Relaxed structures: I41/amd Sn(101) on Fm-3m Yb(111)

4 cells of Sn(101) on 6 of Yb(111), with [10-1] along [1-21]; the film is strained by −1.5% and −2.8% in the plane and +2.4% along its normal. The learned potential PET-MAD placed the film on the substrate, for up to three pairs of terminations. DFT then relaxed up to 6 Å on each side of the interface, with the rest of the substrate held and the rest of the film rigid, and the same atoms of each slab alone.

The interface (Sn40Yb24), relaxed in r2SCAN+rVV10:
64
Lattice="0 6.5518 0 -11.3481 0 0 0 0 38.4" pbc="T T F"
Yb -7.567 0.013 7.146
Yb -3.784 0.013 7.146
Yb -0.001 0.013 7.146
Yb -9.458 3.289 7.146
Yb -5.675 3.289 7.146
Yb -1.893 3.289 7.146
Yb -9.455 1.096 10.306
Yb -5.672 1.096 10.306
Yb -1.889 1.096 10.306
Yb -11.346 4.372 10.306
Yb -7.563 4.372 10.306
Yb -3.781 4.372 10.306
Yb -1.896 5.538 13.228
Yb -11.342 2.196 13.271
Yb -3.778 2.198 13.287
Yb -7.56 2.136 13.392
Yb -9.483 5.443 13.432
Yb -5.661 5.438 13.431
Yb -1.852 3.535 16.104
Yb -3.646 0.155 16.406
Yb -0.184 0.193 16.405
Yb -9.441 3.139 16.418
Yb -5.679 3.128 16.439
Yb -7.573 6.294 16.605
Sn -1.959 1.919 18.702
Sn -10.325 5.154 18.718
Sn -4.922 5.179 18.739
Sn -7.603 1.988 18.78
Sn -1.95 5.03 18.951
Sn -10.447 1.523 19.342
Sn -4.785 1.51 19.394
Sn -7.625 4.729 19.617
Sn -1.941 0.34 21.353
Sn -10.53 3.749 21.433
Sn -4.715 3.768 21.448
Sn -7.631 0.551 21.484
Sn -10.467 0.063 22.299
Sn -4.779 0.078 22.286
Sn -7.623 3.362 22.322
Sn -1.948 3.234 22.402
Sn -10.46 2.244 24.349
Sn -4.786 2.244 24.349
Sn -7.623 5.52 24.349
Sn -1.949 5.52 24.349
Sn -7.624 1.831 25.172
Sn -1.95 1.831 25.172
Sn -10.461 5.107 25.172
Sn -4.787 5.107 25.172
Sn -10.46 0.775 27.151
Sn -4.786 0.775 27.151
Sn -7.623 4.051 27.151
Sn -1.949 4.051 27.151
Sn -7.621 0.343 28.115
Sn -1.946 0.343 28.115
Sn -10.458 3.618 28.115
Sn -4.784 3.618 28.115
Sn -7.621 2.773 29.983
Sn -1.947 2.773 29.983
Sn -10.458 6.049 29.983
Sn -4.784 6.049 29.983
Sn -10.461 2.336 30.907
Sn -4.787 2.336 30.907
Sn -7.624 5.612 30.907
Sn -1.95 5.612 30.907

The strained slab of I41/amd Sn(101) alone (Sn40), relaxed in r2SCAN+rVV10:
40
Lattice="0 6.5518 0 -11.3481 0 0 0 0 25.6" pbc="T T F"
Sn -7.627 1.785 6.605
Sn -1.953 1.782 6.608
Sn -10.463 5.059 6.603
Sn -4.789 5.056 6.607
Sn -10.463 1.339 7.609
Sn -4.791 1.339 7.607
Sn -7.627 4.617 7.609
Sn -1.951 4.617 7.608
Sn -7.625 0.503 9.391
Sn -1.95 0.501 9.392
Sn -10.46 3.778 9.389
Sn -4.787 3.776 9.392
Sn -10.462 0.05 10.418
Sn -4.788 0.049 10.418
Sn -7.625 3.326 10.418
Sn -1.95 3.326 10.418
Sn -10.462 2.296 12.398
Sn -4.788 2.296 12.398
Sn -7.625 5.572 12.398
Sn -1.951 5.572 12.398
Sn -7.626 1.883 13.221
Sn -1.952 1.883 13.221
Sn -10.463 5.159 13.221
Sn -4.789 5.159 13.221
Sn -10.463 0.826 15.2
Sn -4.788 0.826 15.2
Sn -7.625 4.102 15.2
Sn -1.952 4.102 15.2
Sn -7.623 0.394 16.164
Sn -1.949 0.394 16.164
Sn -10.46 3.67 16.164
Sn -4.786 3.67 16.164
Sn -7.624 2.825 18.032
Sn -1.95 2.825 18.032
Sn -10.461 6.1 18.032
Sn -4.787 6.1 18.032
Sn -10.463 2.387 18.956
Sn -4.79 2.387 18.956
Sn -7.627 5.663 18.956
Sn -1.952 5.663 18.956
